Relaxed point defects in Zr2V2C3 (C2/m)

Each is one defect in a periodic cell, named by the atoms that it adds and removes. Nearby atoms may have rearranged, and its site needn't be the most stable one. Unless it was free, the lattice is the bulk crystal's, which may come from another functional.

Be in place of one C atom (BeC26V18Zr18), relaxed in r2SCAN:
63
Lattice="0 -9.5253 0 -7.1479 4.7627 5.0553 -9.2096 0 -4.9809" pbc="T T T"
C -6.912 -7.925 -3.674
C -6.912 -4.761 -3.675
C -6.912 -1.596 -3.675
V -8.133 0.002 -3.357
V -8.135 -6.345 -3.288
V -8.135 -3.175 -3.288
V -6.436 -7.794 -1.699
V -6.505 -4.76 -1.681
V -6.435 -1.728 -1.7
V -11.983 -6.343 -1.648
V -11.983 -3.177 -1.648
V -11.97 0.002 -1.648
C -7.746 -6.329 -1.293
C -13.21 -4.76 -1.272
C -7.746 -3.192 -1.293
C -13.202 -1.585 -1.27
Be -7.673 0.001 -1.27
C -13.201 1.589 -1.269
Zr -3.951 -6.341 -0.789
Zr -9.407 -4.76 -0.767
Zr -14.866 -3.165 -0.768
Zr -3.951 -3.18 -0.789
Zr -9.449 -1.627 -0.75
Zr -14.864 0.002 -0.765
Zr -3.974 0.002 -0.784
Zr -9.449 1.632 -0.751
Zr -14.865 3.169 -0.768
C -5.443 -7.921 0.039
C -5.444 -4.76 0.031
C -5.443 -1.599 0.038
C -10.901 0.002 0.048
C -10.911 -6.343 0.052
C -10.911 -3.178 0.052
Zr -1.497 -7.936 0.816
Zr -1.492 -4.76 0.822
Zr -1.497 -1.585 0.816
Zr -6.952 -6.348 0.851
Zr -12.412 -4.761 0.87
Zr -6.952 -3.173 0.851
Zr -12.402 -1.576 0.865
Zr -12.401 1.58 0.865
Zr -6.899 0.003 0.993
C -3.141 -6.345 1.347
C -3.141 -3.175 1.347
C -3.144 0.002 1.341
C -8.617 -4.76 1.373
C -8.603 -1.593 1.376
C -8.603 1.598 1.376
V -4.37 -4.76 1.724
V -4.363 -1.581 1.729
V -9.822 0.002 1.741
V -4.363 1.586 1.729
V -9.846 -3.176 1.765
V -9.846 3.179 1.765
V -8.239 -4.76 3.349
V -8.229 -1.588 3.359
V -8.229 1.592 3.359
C -9.455 -3.175 3.75
C -9.446 0.002 3.74
C -9.454 3.18 3.75
C -7.15 -4.76 5.035
C -7.148 -1.584 5.051
C -7.148 1.588 5.051
